Relaxed surfaces of Pt4As4S8KNa3 (P1)

Miller indices refer to the conventional cell with roughly a = 8.2 Å, b = 8.2 Å, c = 6.7 Å, alpha = 85.3°, beta = 94.7°, gamma = 90.8°. A slab's termination, or an adsorbate's site, needn't be the most stable one. Unless it was free, the lattice is the bulk crystal's, which may come from another functional.

A (001) slab (8 As, 2 K, 6 Na, 8 Pt and 16 S atoms), relaxed in r2SCAN+rVV10 with the first 8 atoms held:
40
Lattice="8.185 0 0 0.1111 8.1902 0 0 0 28.792" pbc="T T F"
S 7.883 4.046 13.743
S 3.88 0.113 13.791
Na 1.76 2.056 14.393
Na 5.9 2.057 14.37
K 1.874 6.144 14.422
Na 5.909 6.147 14.401
S 7.801 0.051 14.979
S 3.961 3.984 15.067
S 6.973 7.504 8.34
S 3.483 3.446 8.439
Na 5.89 4.888 8.421
Na 4.433 0.823 8.478
S 7.82 2.631 10.437
As 2.79 3.584 10.506
S 3.789 6.73 10.533
As 6.838 7.669 10.506
Pt 1.77 5.692 11.021
Pt 1.658 1.547 11.05
Pt 5.812 1.609 11.073
Pt 5.785 5.633 11.186
S 0.708 7.72 11.546
As 7.899 4.606 11.633
As 3.74 0.561 11.67
S 4.749 3.619 11.743
As 7.388 0.011 17.133
S 0.266 3.135 17.103
As 3.425 4.091 17.162
S 4.466 7.231 17.184
Pt 2.296 2.044 17.624
Pt 2.427 6.203 17.659
Pt 6.451 2.11 17.755
Pt 6.458 6.133 17.765
S 1.249 0.036 18.185
As 4.368 1.078 18.316
As 0.388 5.12 18.288
S 5.409 4.138 18.367
Na 1.548 1.981 20.382
S 0.668 4.614 20.386
S 4.143 0.758 20.453
K 3.768 5.85 20.554

A (001) slab (12 As, 3 K, 9 Na, 12 Pt and 24 S atoms), relaxed in r2SCAN+rVV10 with the first 28 atoms held:
60
Lattice="8.185 0 0 0.1111 8.1902 0 0 0 35.3823" pbc="T T F"
S 7.883 4.046 13.743
S 3.88 0.113 13.791
Na 1.76 2.056 14.393
Na 5.9 2.057 14.37
K 1.874 6.144 14.422
Na 5.909 6.147 14.401
S 7.801 0.051 14.979
S 3.961 3.984 15.067
As 7.424 0.028 17.128
S 0.323 3.134 17.085
S 4.459 7.238 17.132
As 3.439 4.1 17.183
Pt 2.32 2.057 17.714
Pt 6.484 2.14 17.677
Pt 2.443 6.215 17.683
Pt 6.465 6.157 17.7
S 1.268 0.049 18.225
As 4.426 1.075 18.245
As 0.372 5.135 18.22
S 5.443 4.155 18.305
S 0.351 4.584 20.333
S 4.533 0.651 20.381
Na 2.413 2.593 20.983
Na 6.553 2.594 20.961
K 2.526 6.681 21.012
Na 6.561 6.685 20.992
S 0.269 0.588 21.57
S 4.613 4.522 21.657
S 6.973 7.504 8.34
S 3.483 3.446 8.439
Na 5.89 4.888 8.421
Na 4.433 0.823 8.478
S 7.82 2.631 10.437
As 2.79 3.584 10.506
S 3.789 6.73 10.533
As 6.838 7.669 10.506
Pt 1.77 5.692 11.021
Pt 1.658 1.547 11.05
Pt 5.812 1.609 11.073
Pt 5.785 5.633 11.186
S 0.708 7.72 11.546
As 7.899 4.606 11.633
As 3.74 0.561 11.67
S 4.749 3.619 11.743
As 8.041 0.549 23.724
S 0.918 3.672 23.693
As 4.077 4.629 23.752
S 5.119 7.769 23.774
Pt 2.949 2.581 24.214
Pt 3.08 6.74 24.249
Pt 7.104 2.647 24.346
Pt 7.11 6.67 24.355
S 1.901 0.574 24.775
As 5.02 1.616 24.906
As 1.041 5.657 24.879
S 6.062 4.675 24.958
S 4.796 1.296 27.044
Na 2.201 2.519 26.972
S 1.321 5.152 26.976
K 4.42 6.387 27.145
